Relaxed point defects in Ba3TiO5 (I4/mcm)

Each is one defect in a periodic cell, named by the atoms that it adds and removes. Nearby atoms may have rearranged, and its site needn't be the most stable one. Unless it was free, the lattice is the bulk crystal's, which may come from another functional.

One interstitial F atom (Ba24FO40Ti8, charge -1), loosely relaxed in r2SCAN:
73
Lattice="-7.3091 -7.3091 0 7.3091 -7.3091 0 0 0 11.8954" pbc="T T T"
Ba 4.971 -8.633 0.02
Ba -5.001 -6.013 0.017
O 3.639 -3.694 0.029
Ba -1.433 -5.137 0.237
O 0.006 -0.054 0.229
O -1.155 -10.155 1.807
O -4.488 -8.297 1.774
F -1.734 -7.382 1.835
O 4.653 -6.204 1.832
O 1.049 -4.67 1.819
O 0.976 -11.978 1.871
O 2.641 -8.262 1.906
O -1.091 -2.746 1.909
O -3.339 -5.631 2.03
Ba -3.644 -10.91 2.819
Ba -7.249 -7.338 2.924
Ti -3.601 -7.205 2.939
Ti -0.066 -11.002 2.966
Ti 3.705 -7.225 2.972
Ti 0.035 -3.697 2.973
Ba 3.521 -10.749 3.059
Ba 0.226 -7.341 3.3
O 1.055 -2.603 4.006
O -1.011 -12.029 4.126
O 0.936 -9.906 4.053
O 4.755 -8.224 4.067
O -4.883 -6.597 4.124
O 2.713 -6.214 4.109
O -2.625 -8.167 4.235
O -0.819 -4.772 4.155
O -3.651 -3.671 5.707
Ba 1.298 -12.313 5.897
Ba -1.311 -9.666 5.949
Ba -4.926 -8.623 5.917
Ba -2.341 -5.993 5.946
Ba 4.961 -6.018 5.949
Ba -1.272 -2.377 5.912
Ba 2.394 -8.653 6.009
O 0.092 -7.32 5.958
Ba 1.349 -4.926 6.011
O -3.634 -10.957 6.147
O -0.029 -0.032 6.147
O 0.905 -2.657 7.738
O -0.99 -12.004 7.761
O 1.098 -10.013 7.795
O 4.66 -8.465 7.81
O -4.626 -6.28 7.769
O 2.716 -6.345 7.789
O -2.555 -8.28 7.859
O -1.067 -4.721 7.908
Ba 0.022 -0.049 8.82
Ti 0.044 -11.027 8.876
Ti 3.707 -7.376 8.911
Ti -3.669 -7.311 8.917
Ba 0.012 -7.297 8.925
Ti -0.004 -3.664 8.945
Ba 3.665 -3.685 8.868
Ba -3.634 -3.704 9.041
O -4.735 -8.393 9.922
O 1.179 -4.612 9.927
O 0.999 -12.085 9.989
O -0.988 -10.041 9.986
O 2.665 -8.34 10.021
O 4.766 -6.378 9.997
O -2.749 -6.303 10.111
O -0.927 -2.616 10.106
O 0.078 -7.305 11.505
O 3.617 -10.879 11.638
Ba -2.371 -8.729 11.741
Ba 2.347 -6.029 11.834
Ba -1.265 -12.311 11.852
Ba 1.281 -9.626 11.881
Ba 1.286 -2.379 11.882

One interstitial F atom (Ba24FO40Ti8, atomic moments summing to 0.8 μB), loosely relaxed in r2SCAN:
73
Lattice="-7.3091 -7.3091 0 7.3091 -7.3091 0 0 0 11.8954" pbc="T T T"
Ba 4.97 -8.638 0.019
Ba -4.99 -6.017 0.017
Ba 1.273 -2.381 0.004
Ba -1.45 -5.104 0.236
O -0.001 -0.05 0.174
O -1.153 -10.151 1.804
O -4.492 -8.302 1.761
F -1.735 -7.374 1.808
O 4.648 -6.215 1.805
O 1.047 -4.669 1.817
O 0.974 -11.977 1.853
O 2.639 -8.265 1.898
O -1.082 -2.736 1.902
O -3.34 -5.631 2.01
Ba -3.639 -10.906 2.895
Ti -3.595 -7.206 2.922
Ti -0.065 -11.007 2.96
Ba -7.244 -7.332 2.957
Ti 3.706 -7.225 2.962
Ti 0.032 -3.695 2.973
Ba 3.527 -10.76 3.066
Ba 0.215 -7.348 3.294
O 1.053 -2.605 4.008
O -1.012 -12.039 4.115
O 0.939 -9.919 4.053
O 4.758 -8.221 4.058
O -4.858 -6.583 4.123
O 2.717 -6.212 4.102
O -0.838 -4.768 4.147
O -2.62 -8.186 4.206
O -3.648 -3.668 5.76
Ba 1.311 -12.3 5.898
Ba -1.291 -9.653 5.944
Ba -4.927 -8.606 5.926
Ba -2.353 -6.016 5.936
Ba -1.281 -2.387 5.917
Ba 2.407 -8.641 5.996
O 0.089 -7.321 5.993
Ba 4.962 -6.024 5.959
Ba 1.326 -4.937 6.009
O -3.638 -10.957 6.069
O -0.026 -0.031 6.103
O -0.979 -11.995 7.759
O 1.105 -9.999 7.805
O 4.663 -8.447 7.82
O -4.632 -6.288 7.785
O 2.707 -6.335 7.805
O 0.917 -2.659 7.753
O -2.568 -8.301 7.868
O -1.068 -4.72 7.906
Ba 3.659 -3.688 8.846
Ba 0.021 -0.05 8.835
Ti 0.052 -11.018 8.88
Ti 3.7 -7.369 8.924
Ti -3.666 -7.316 8.928
Ba 0.011 -7.308 8.868
Ba -3.631 -3.701 8.98
Ti -0.009 -3.665 8.951
O 1.011 -12.069 10
O -0.979 -10.03 9.996
O -4.725 -8.393 9.952
O 2.662 -8.329 10.05
O 4.758 -6.364 10.006
O 1.15 -4.626 9.956
O -2.729 -6.314 10.12
O -0.943 -2.629 10.115
O 0.085 -7.305 11.562
O 3.616 -10.878 11.666
Ba -2.376 -8.744 11.749
Ba 2.345 -6.012 11.84
Ba -1.263 -12.311 11.856
Ba 1.29 -9.657 11.893
O 3.637 -3.707 11.881

K in place of one Ba atom (Ba23KO40Ti8, charge -1), relaxed in r2SCAN:
72
Lattice="-7.3091 -7.3091 0 7.3091 -7.3091 0 0 0 11.8954" pbc="T T T"
Ba 1.299 -2.359 0.004
O -0.049 -7.263 0.128
O -3.605 -3.706 0.156
O 2.649 -8.3 1.844
O -2.636 -6.308 1.847
O 0.957 -12.081 1.889
O -1.096 -9.994 1.882
O -4.691 -8.325 1.874
O 4.702 -6.283 1.895
O 1.032 -4.666 1.859
O -0.992 -2.606 1.861
Ba 3.612 -10.943 2.812
Ba 0.021 -7.354 2.796
Ti -0.002 -10.967 2.949
Ti -3.649 -7.305 2.964
Ti 3.652 -7.313 2.969
Ba 7.305 -7.307 2.993
Ti -0.002 -3.659 2.961
Ba 3.66 -3.66 2.976
O 1.043 -9.934 4.034
O -1.002 -11.94 4.111
O 4.63 -8.373 4.078
O -2.624 -8.314 4.077
O -4.633 -6.262 4.081
O 2.612 -6.312 4.078
O -1.031 -4.67 4.072
O 1.025 -2.66 4.073
O 0.002 -0.005 5.77
Ba 1.299 -12.263 5.937
Ba -1.301 -9.67 5.938
Ba -4.952 -8.613 5.937
Ba 2.348 -8.621 5.933
Ba -2.347 -6.003 5.937
Ba 4.955 -6.01 5.932
Ba 1.296 -4.959 5.934
O 3.651 -3.657 5.868
Ba -1.308 -2.36 5.935
O 0.003 -7.32 6.135
O 3.646 -10.964 6.152
O -0.993 -11.982 7.77
O 1.015 -9.934 7.825
O -2.664 -8.351 7.799
O 4.726 -8.282 7.791
O -4.719 -6.344 7.797
O 2.662 -6.263 7.791
O -0.995 -4.667 7.785
O 1.016 -2.611 7.817
Ti -0.003 -10.969 8.918
Ba 3.619 -10.938 8.878
Ti -3.66 -7.316 8.906
Ba 0.026 -7.342 8.872
Ti 3.673 -7.293 8.896
Ti -0.001 -3.654 8.906
Ba -0.002 -14.611 9.002
Ba -3.648 -10.967 8.97
O 0.999 -12.034 9.99
O -1.09 -9.987 9.986
O -4.649 -8.332 10.041
O 2.656 -8.328 9.971
O -2.638 -6.272 9.987
O 4.668 -6.27 10.02
O 1.018 -4.679 10.01
O -1.047 -2.66 10.013
O 3.638 -3.675 11.844
O -0.019 -0.022 11.765
Ba -1.271 -12.239 11.894
K 1.296 -9.672 11.851
Ba -2.318 -8.616 11.878
Ba 4.893 -8.63 11.883
Ba 2.334 -6.073 11.877
Ba -4.963 -5.974 11.884
Ba -1.292 -4.951 11.871

K in place of one Ba atom (Ba23KO40Ti8, charge +1), loosely relaxed in r2SCAN:
72
Lattice="-7.3091 -7.3091 0 7.3091 -7.3091 0 0 0 11.8954" pbc="T T T"
Ba -1.234 -12.24 0.047
Ba -2.472 -8.736 0.047
Ba 4.901 -8.577 0.032
Ba -4.954 -5.939 0.026
Ba 2.448 -5.88 0.045
Ba -1.384 -4.877 0.046
Ba 1.236 -2.279 0.017
K 1.488 -9.74 0.113
O -3.521 -3.692 0.368
O 3.58 -3.637 0.351
O -2.332 -6.586 1.827
O 0.764 -4.899 1.846
O 0.894 -12.096 1.911
O -0.909 -9.8 1.874
O -4.737 -8.151 1.852
O 2.445 -8.023 1.876
O 4.762 -6.342 1.872
O -0.867 -2.511 1.867
Ba 0.004 -14.589 2.982
Ti 0.017 -10.912 2.971
Ba 3.644 -10.884 3.011
Ti -3.578 -7.289 2.963
Ti 3.634 -7.232 2.99
Ti 0.001 -3.67 2.966
Ba -3.608 -10.93 3.053
Ba 0.034 -7.34 3.171
O -4.439 -6.09 4.024
O 1.179 -2.79 4.043
O -1.095 -11.799 4.112
O 1.126 -9.978 4.08
O -2.766 -8.408 4.143
O 4.536 -8.403 4.06
O 2.782 -6.121 4.148
O -1.125 -4.505 4.121
O -7.266 -7.294 5.668
Ba 1.339 -12.23 5.941
O 0.02 -7.265 5.869
Ba 1.315 -4.878 5.931
Ba -1.303 -9.666 5.988
Ba -4.956 -8.578 5.962
Ba 2.418 -8.579 5.958
Ba -2.397 -5.953 5.957
Ba 5.001 -5.974 5.986
Ba -1.298 -2.309 5.962
O -3.646 -10.926 6.209
O 3.669 -10.904 6.213
O -0.78 -12.039 7.807
O 1 -9.885 7.772
O -2.508 -8.192 7.825
O 2.596 -6.315 7.796
O -0.99 -4.689 7.81
O 4.782 -8.186 7.867
O -4.69 -6.335 7.861
O 0.932 -2.574 7.877
Ba 0.075 -7.21 8.616
Ba 3.47 -3.672 8.831
Ti 0.057 -10.889 8.95
Ba 3.625 -10.893 8.888
Ba 0.029 -14.549 8.972
Ti -3.6 -7.298 8.964
Ti 3.666 -7.237 8.957
Ti -0.069 -3.646 8.964
O -1.54 -10.298 9.948
O 1.094 -11.862 10.033
O -4.573 -8.416 10.028
O 2.689 -8.279 10.066
O -2.637 -6.283 10.134
O 4.556 -6.094 10.056
O 0.954 -4.689 10.07
O -1.157 -2.722 10.083
O -0.447 -9.319 10.247
O -0.008 -14.579 11.653

K in place of one Ba atom (Ba23KO40Ti8, atomic moments summing to 0.8 μB), loosely relaxed in r2SCAN:
72
Lattice="-7.3091 -7.3091 0 7.3091 -7.3091 0 0 0 11.8954" pbc="T T T"
Ba -1.274 -12.24 0.002
Ba 1.3 -2.357 0.001
O -0.046 -7.23 0.098
O -3.572 -3.705 0.138
O 2.641 -8.3 1.836
O -2.629 -6.315 1.831
O 1.025 -4.672 1.848
O 0.954 -12.081 1.879
O -1.09 -9.983 1.879
O -4.693 -8.319 1.871
O 4.706 -6.289 1.887
O -0.988 -2.605 1.852
Ti -0.001 -10.965 2.948
Ba 3.625 -10.936 2.882
Ba 0.027 -7.349 2.867
Ba -3.644 -10.96 2.988
Ba -7.307 -7.306 2.999
Ti -3.644 -7.302 2.961
Ti 3.651 -7.316 2.962
Ti -0.002 -3.661 2.958
O 1.052 -9.938 4.031
O -1.004 -11.936 4.111
O 4.63 -8.375 4.074
O -2.627 -8.313 4.079
O 2.62 -6.306 4.072
O -4.624 -6.248 4.072
O -1.038 -4.671 4.064
O 1.024 -2.669 4.08
O -7.304 -7.313 5.777
Ba 1.302 -12.266 5.936
Ba -1.298 -9.666 5.933
Ba -4.95 -8.602 5.937
Ba 2.362 -8.608 5.93
Ba -2.357 -6.01 5.934
Ba 4.955 -6.013 5.934
Ba 1.303 -4.957 5.93
O 3.654 -3.652 5.892
Ba -1.301 -2.355 5.936
O 3.65 -10.961 6.131
O 0.007 -7.317 6.088
O -0.992 -11.988 7.776
O 1.008 -9.933 7.821
O -2.654 -8.343 7.798
O 4.733 -8.28 7.795
O -4.717 -6.342 7.798
O 2.661 -6.265 7.79
O -0.984 -4.673 7.78
O 1.013 -2.609 7.822
Ba -3.645 -10.961 8.95
Ti -0.005 -10.971 8.922
Ba 3.626 -10.934 8.867
Ti -3.658 -7.314 8.909
Ba 0.033 -7.338 8.852
Ti 3.677 -7.29 8.898
Ti 0 -3.657 8.914
Ba -7.303 -7.303 8.969
O 0.998 -12.037 9.995
O -1.1 -9.995 9.992
O 2.66 -8.325 9.973
O -2.642 -6.267 9.995
O 4.667 -6.263 10.029
O 1.026 -4.676 10.021
O -1.048 -2.669 10.026
O -4.641 -8.333 10.05
O -0.014 -0.021 11.765
K 1.299 -9.664 11.851
Ba -2.338 -8.627 11.877
Ba 4.918 -8.607 11.881
Ba -4.972 -5.995 11.882
Ba 2.362 -6.049 11.877
Ba -1.305 -4.962 11.871
O 3.64 -3.666 11.868

One interstitial H atom (Ba24HO40Ti8, charge +1), loosely relaxed in r2SCAN:
73
Lattice="-7.3091 -7.3091 0 7.3091 -7.3091 0 0 0 11.8954" pbc="T T T"
Ba -1.423 -12.151 0.047
Ba -4.848 -5.902 0.029
O 0.003 -7.306 0.227
O 7.301 -7.309 0.329
O -4.539 -8.417 1.841
O 2.748 -8.436 1.848
O 1.133 -4.561 1.85
O -1.109 -2.75 1.838
O 1.131 -11.822 1.85
O -1.127 -10.023 1.869
O -2.727 -6.173 1.864
O 4.517 -6.163 1.868
Ba -3.664 -10.944 3.017
Ti 0.002 -10.938 2.969
Ba 3.66 -10.947 3.018
Ti -3.644 -7.3 2.964
Ba -0.003 -7.309 2.954
Ti 3.639 -7.312 2.969
Ti 0.008 -3.655 2.954
Ba 0.007 -14.605 3.095
O -0.899 -12.08 4.056
O 0.889 -9.83 4.106
O -2.537 -8.196 4.097
O 4.78 -8.211 4.057
O -4.772 -6.394 4.059
O 2.513 -6.445 4.104
O -0.882 -4.768 4.083
O 0.914 -2.527 4.052
O 3.661 -10.954 5.686
O 3.65 -3.65 5.675
Ba 1.318 -12.24 5.924
Ba -4.935 -8.619 5.925
Ba 4.938 -5.991 5.91
Ba -1.309 -2.369 5.908
Ba -1.307 -9.655 5.978
Ba 2.335 -8.615 5.988
Ba -2.337 -6.005 5.954
Ba 1.3 -4.971 5.961
O -7.302 -7.305 6.056
O 0.001 -7.325 6.3
O -1.114 -11.885 7.775
O 4.596 -8.405 7.795
O -4.566 -6.171 7.793
O 2.813 -6.152 7.826
O -1.124 -4.523 7.805
O 1.118 -2.723 7.803
O 1.183 -10.175 7.902
O -2.807 -8.443 7.856
Ba -0.015 -0.041 8.69
Ba -3.647 -10.955 8.877
Ti -3.698 -7.282 8.938
Ba -0.001 -7.327 8.949
Ti 3.702 -7.293 8.927
Ba -3.608 -3.64 8.871
Ti 0.007 -3.636 8.917
Ti -0.002 -11.071 8.958
O -0.898 -9.905 10.034
O 2.56 -8.195 10.018
O -2.546 -6.389 10.03
O 0.906 -4.769 10.018
O -0.86 -2.496 10.04
O 0.731 -12.29 10.113
O -4.864 -8.101 10.069
O 4.851 -6.459 10.068
H 0.086 -14.247 11.344
O 3.652 -10.952 11.568
O -3.667 -10.939 11.582
Ba 1.286 -9.647 11.871
Ba 4.89 -8.675 11.89
Ba -2.344 -8.578 11.87
Ba 2.342 -6.02 11.877
Ba -1.269 -4.951 11.88
Ba 1.369 -2.405 11.884

One interstitial H atom (Ba24HO40Ti8, charge -1), loosely relaxed in r2SCAN:
73
Lattice="-7.3091 -7.3091 0 7.3091 -7.3091 0 0 0 11.8954" pbc="T T T"
Ba 1.295 -9.65 0.002
Ba 4.959 -8.619 0.006
O 3.647 -3.671 0.014
Ba -1.371 -5.004 0.085
O -0.002 -0.024 0.229
O -1.061 -10.148 1.781
O -4.58 -8.307 1.837
O 4.621 -6.206 1.836
O 1.087 -11.962 1.888
O 2.676 -8.323 1.893
O -3.089 -5.785 1.894
O 1.07 -4.633 1.854
O -1.094 -2.737 1.861
H -2.011 -7.803 2.07
Ba -3.623 -10.912 2.834
Ba -7.203 -7.312 2.93
Ti -3.539 -7.264 2.91
Ti -0.005 -11.003 2.96
Ba 3.587 -10.896 3.047
Ti 3.7 -7.266 2.974
Ti 0.001 -3.674 2.964
Ba 0.082 -7.369 3.136
O 0.978 -2.582 4.043
O -0.967 -12.052 4.091
O 0.947 -9.891 4.057
O 4.787 -8.234 4.061
O -4.72 -6.436 4.139
O 2.679 -6.286 4.11
O -0.896 -4.761 4.105
O -2.658 -8.236 4.289
O -3.639 -3.641 5.746
Ba 1.323 -12.302 5.909
Ba -1.296 -9.667 5.945
Ba -4.923 -8.607 5.9
Ba -2.355 -6.02 5.938
Ba 4.962 -6.014 5.938
Ba -1.281 -2.361 5.938
Ba 2.373 -8.616 5.961
O 0.053 -7.317 5.974
Ba 1.317 -4.948 5.956
O 3.663 -3.668 6.043
O -0.013 -0.013 6.169
O -1.068 -11.94 7.799
O 1.114 -10.038 7.785
O 4.61 -8.433 7.822
O -4.592 -6.26 7.773
O 2.702 -6.274 7.786
O 1.027 -2.697 7.79
O -2.616 -8.374 7.864
O -1.071 -4.648 7.856
Ba 3.653 -3.67 8.815
Ba 0.012 -0.03 8.849
Ti 0.03 -10.999 8.887
Ti -3.656 -7.319 8.91
Ti 3.658 -7.33 8.91
Ti 0.007 -3.66 8.938
Ba 0.004 -7.307 8.98
Ba -3.64 -3.68 8.951
O 0.958 -12.108 9.976
O -0.915 -9.948 10.02
O -4.751 -8.304 9.981
O 2.562 -8.255 10.011
O 4.731 -6.366 10.015
O -2.64 -6.329 10.04
O 1.046 -4.699 9.998
O -0.918 -2.578 10.068
O 3.627 -10.89 11.585
Ba -2.358 -8.658 11.805
O 0.014 -7.3 11.777
Ba -1.283 -12.29 11.856
Ba -4.959 -6.003 11.888
Ba 2.352 -6.018 11.886
Ba 1.302 -2.356 11.894

One interstitial H atom (Ba24HO40Ti8, atomic moments summing to 0.7 μB), loosely relaxed in r2SCAN:
73
Lattice="-7.3091 -7.3091 0 7.3091 -7.3091 0 0 0 11.8954" pbc="T T T"
Ba 1.317 -9.644 -0.001
Ba -1.312 -4.961 0
O -0.005 -14.604 0.253
O -0.003 -7.306 0.309
O -1.15 -10.171 1.82
O -4.625 -8.361 1.845
O -1.119 -2.759 1.848
O 1.161 -11.841 1.858
O 2.775 -8.419 1.863
O -2.818 -6.086 1.884
O 4.543 -6.147 1.85
O 1.146 -4.541 1.86
H -2.161 -8.611 2.464
Ba -7.269 -7.308 2.935
Ti -3.651 -7.296 2.949
Ti 0.014 -10.977 2.965
Ba 3.664 -10.944 2.973
Ba 0.068 -7.259 2.966
Ti 3.681 -7.293 2.963
Ba 3.636 -3.669 2.985
Ti 0.012 -3.643 2.961
O -0.84 -12.114 4.09
O 0.867 -9.797 4.051
O 4.822 -8.179 4.062
O -4.789 -6.422 4.069
O 2.557 -6.401 4.08
O -0.858 -4.78 4.077
O 0.912 -2.52 4.069
O -2.583 -8.146 4.222
O -3.636 -10.965 5.649
O 3.66 -10.945 5.629
Ba 1.324 -12.276 5.936
Ba -4.948 -8.607 5.946
Ba 2.359 -8.614 5.931
Ba -2.335 -5.973 5.94
Ba 4.98 -5.999 5.938
Ba 1.325 -4.953 5.949
Ba -1.294 -2.333 5.933
Ba -1.29 -9.653 5.954
O 0.021 -7.297 6.228
O -7.298 -7.309 6.251
O -1.133 -11.841 7.811
O 1.149 -10.082 7.787
O -2.751 -8.453 7.824
O 4.531 -8.45 7.792
O -4.514 -6.167 7.785
O 2.783 -6.161 7.802
O -1.135 -4.513 7.796
O 1.162 -2.783 7.814
Ba -3.644 -10.966 8.901
Ti 0.017 -10.96 8.905
Ba -7.299 -7.304 8.914
Ti -3.645 -7.3 8.904
Ba 0.009 -7.302 8.893
Ti 3.656 -7.309 8.903
Ti 0.005 -3.651 8.914
Ba -3.648 -3.647 8.92
O 0.903 -12.098 10.006
O -0.844 -9.819 10.026
O -4.787 -8.169 10.02
O 2.511 -8.177 10.017
O -2.511 -6.411 10.013
O 4.796 -6.433 10.013
O 0.865 -4.803 10.025
O -0.87 -2.505 10.02
O 3.663 -10.943 11.585
O 3.647 -3.648 11.569
Ba -2.349 -8.621 11.834
Ba -1.303 -12.271 11.866
Ba 4.969 -8.609 11.881
Ba -4.953 -5.991 11.884
Ba 2.352 -5.994 11.875
Ba 1.309 -2.334 11.874

One interstitial Ru atom (Ba24O40RuTi8, charge +2, atomic moments summing to 1.9 μB), loosely relaxed in r2SCAN:
73
Lattice="-7.3091 -7.3091 0 7.3091 -7.3091 0 0 0 11.8954" pbc="T T T"
O 7.235 -7.285 0.008
Ba 1.306 -9.631 0.094
Ba -1.413 -5.013 0.119
O -0.493 -7.534 0.759
O -4.881 -8.099 1.621
O -0.985 -2.713 1.739
O 4.734 -6.198 1.81
O 1.046 -11.934 1.865
O -1.212 -10.133 1.855
O 2.726 -8.243 1.934
O 1.215 -4.593 1.972
Ru -1.618 -8.187 2.175
O -2.586 -6.239 2.272
Ba -0.004 -14.578 2.83
Ti -3.902 -7.366 2.927
Ti 0.006 -10.981 2.996
Ba 3.694 -10.886 2.984
Ti 3.865 -7.276 2.969
Ti 0.1 -3.527 2.956
Ba 3.668 -3.774 3.104
Ba 0.595 -6.927 3.381
O -2.792 -8.588 3.835
O 0.999 -9.903 4.044
O 4.932 -8.326 3.974
O 1.057 -2.401 4.001
O -0.911 -12.045 4.13
O -0.78 -4.566 4.148
O -4.842 -6.504 4.192
O 2.963 -6.27 4.205
O -3.613 -3.649 5.612
Ba -2.358 -5.953 5.769
O -3.632 -10.946 5.851
Ba -1.302 -9.645 5.904
Ba 2.46 -8.666 5.936
Ba 1.299 -12.253 5.953
Ba -5.007 -8.589 6.042
O 0.061 -7.275 5.969
Ba 5.033 -6.028 6.031
Ba 1.364 -4.863 6.027
Ba -1.26 -2.365 5.98
O 0.002 -0.019 6.319
O 1.163 -9.998 7.747
O -4.437 -6.085 7.682
O -1.109 -11.764 7.816
O 4.489 -8.484 7.85
O -2.633 -8.344 7.819
O 2.67 -6.252 7.819
O -1.133 -4.651 7.758
O 1.12 -2.902 7.914
Ba -0.017 -7.31 8.696
Ba 3.654 -3.744 8.736
Ti -3.644 -7.213 8.832
Ti 0.076 -10.899 8.885
Ti 3.575 -7.352 8.946
Ba 7.248 -7.329 8.969
Ti -0.083 -3.792 8.961
Ba -3.63 -3.675 8.966
O -4.835 -8.147 9.86
O 0.978 -12.048 9.953
O -0.72 -9.749 10.044
O 4.709 -6.392 9.977
O -1.02 -2.649 10.015
O 2.454 -8.174 10.128
O -2.62 -6.332 10.05
O 0.664 -4.982 10.128
Ba -2.622 -8.815 11.416
O 3.555 -3.744 11.476
Ba -1.287 -12.276 11.79
O 3.623 -10.967 11.801
Ba -5.003 -5.991 11.798
Ba 1.189 -2.33 11.779
Ba 4.929 -8.61 11.863
Ba 2.376 -5.937 11.875

One interstitial Ru atom (Ba24O40RuTi8, charge +4, atomic moments summing to 1.9 μB), loosely relaxed in r2SCAN:
73
Lattice="-7.3091 -7.3091 0 7.3091 -7.3091 0 0 0 11.8954" pbc="T T T"
O 7.216 -7.275 0.003
Ba 1.327 -9.648 0.102
Ba -1.418 -4.992 0.144
O -3.672 -3.679 0.202
O -0.537 -7.572 0.933
O -4.648 -8.117 1.403
O -0.86 -2.681 1.721
O 0.824 -11.871 1.771
O 4.682 -6.226 1.802
O 2.637 -8.222 1.945
O -1.365 -9.95 1.964
O 1.258 -4.544 1.98
Ru -1.768 -8.015 2.247
O -2.403 -6.317 2.515
Ba -0.179 -14.397 2.708
Ti 0.281 -3.355 2.919
Ti -0.073 -10.894 2.989
Ba 3.629 -10.903 2.977
Ti 3.831 -7.333 2.967
Ba 3.769 -3.928 3.147
Ti -4.492 -8.037 3.165
Ba 0.621 -6.816 3.396
O 1.499 -2.055 3.673
O -2.859 -8.618 3.859
O 4.938 -8.41 3.89
O 1.033 -9.94 4.021
O -4.974 -6.546 3.999
O -0.961 -11.999 4.113
O -0.542 -4.306 4.213
O 2.995 -6.323 4.25
Ba -2.368 -5.98 5.625
O -3.623 -3.683 5.685
Ba 1.299 -12.289 5.917
Ba -1.305 -9.644 5.943
Ba 2.434 -8.672 5.931
O 0.027 -7.276 5.912
O 3.645 -3.647 5.895
Ba -1.329 -2.377 6.016
Ba 5.045 -6.063 6.065
Ba 1.353 -4.923 6.132
Ba -5.052 -8.649 6.287
O 0.006 -0.061 6.31
O -4.377 -6.19 7.553
O 1.096 -9.975 7.71
O -1.123 -4.708 7.717
O -1.098 -11.819 7.837
O 4.494 -8.495 7.839
O 2.643 -6.304 7.846
O -2.602 -8.427 7.936
O 1.096 -2.931 8.007
Ba -0.03 -7.356 8.674
Ti -3.619 -7.206 8.839
Ba 3.688 -3.805 8.781
Ba -3.643 -3.726 8.836
Ti 0.09 -10.922 8.882
Ti 3.576 -7.392 8.955
Ba 7.221 -7.298 9
Ti -0.139 -3.864 8.985
O -4.857 -8.105 9.83
O 1.082 -12.074 9.861
O 4.697 -6.401 9.977
O -1.127 -2.768 10.046
O -0.692 -9.83 10.114
O 2.491 -8.243 10.146
O -2.653 -6.279 10.077
O 0.614 -5.051 10.154
Ba -2.638 -8.824 11.379
O 3.554 -3.747 11.457
Ba -1.318 -12.242 11.749
Ba 1.207 -2.329 11.679
Ba -5.01 -5.965 11.833
Ba 4.914 -8.64 11.859
Ba 2.391 -5.938 11.853

One interstitial Ru atom (Ba24O40RuTi8), loosely relaxed in r2SCAN:
73
Lattice="-7.3091 -7.3091 0 7.3091 -7.3091 0 0 0 11.8954" pbc="T T T"
O -0.001 -14.552 0
Ba -2.299 -8.577 0.069
Ba 2.22 -5.967 0.123
O -0.215 -6.991 0.671
O 4.567 -6.295 1.74
O -0.863 -2.34 1.662
O 1.073 -12.052 1.773
O -4.602 -8.328 1.82
O -2.864 -6.085 1.761
O -1.029 -10.122 1.913
O 2.747 -8.531 1.922
O 1.122 -4.527 2.004
Ru -0.825 -5.658 2.268
Ba -7.255 -7.341 2.823
Ti 3.739 -7.382 2.941
Ti -3.614 -7.286 2.943
Ti -0.119 -3.451 2.888
Ti 0.009 -11.198 2.954
Ba 3.584 -11.007 3.035
Ba 3.629 -3.639 2.957
Ba 0.242 -7.878 3.256
O -0.965 -12.293 4.003
O -2.637 -8.391 4.029
O -1.336 -4.353 4.009
O 4.852 -8.277 4.057
O 2.646 -6.502 4.082
O -4.695 -6.382 4.093
O 1.028 -10.272 4.155
O 0.866 -2.533 4.16
O 3.643 -3.741 5.612
Ba 1.294 -4.958 5.738
Ba -2.327 -6.004 5.821
O 3.616 -10.985 5.887
Ba -1.371 -9.786 5.905
Ba -4.954 -8.64 5.911
Ba 1.28 -12.339 5.996
Ba 2.391 -8.686 5.962
O -0.009 -7.401 6.018
Ba 4.932 -6.058 5.956
Ba -1.294 -2.353 5.98
O -0.013 -0.022 6.306
O 2.64 -6.212 7.734
O 1.189 -2.882 7.704
O -1.196 -11.813 7.828
O 1.054 -10.01 7.787
O -2.711 -8.541 7.77
O -4.454 -6.24 7.757
O -1.062 -4.685 7.781
O 4.402 -8.458 7.865
Ba -0.021 -7.297 8.715
Ba -3.695 -3.703 8.746
Ti 0.052 -3.703 8.838
Ti -0.049 -10.904 8.912
Ti -3.606 -7.402 8.864
Ti 3.51 -7.272 8.923
Ba 7.279 -7.292 8.959
Ba 3.602 -3.706 8.958
O 0.899 -12.053 9.938
O -4.783 -8.265 9.937
O -0.867 -2.511 9.873
O -2.479 -6.557 10.006
O 4.667 -6.338 9.963
O 0.943 -4.75 10.027
O -0.852 -9.776 10.101
O 2.334 -8.039 10.088
O 3.546 -10.88 11.485
Ba -1.461 -4.769 11.579
O 3.64 -3.644 11.698
Ba -1.342 -12.253 11.837
Ba 4.952 -8.532 11.769
Ba -4.969 -6.036 11.773
Ba 1.303 -2.337 11.826
Ba 1.337 -9.692 11.875
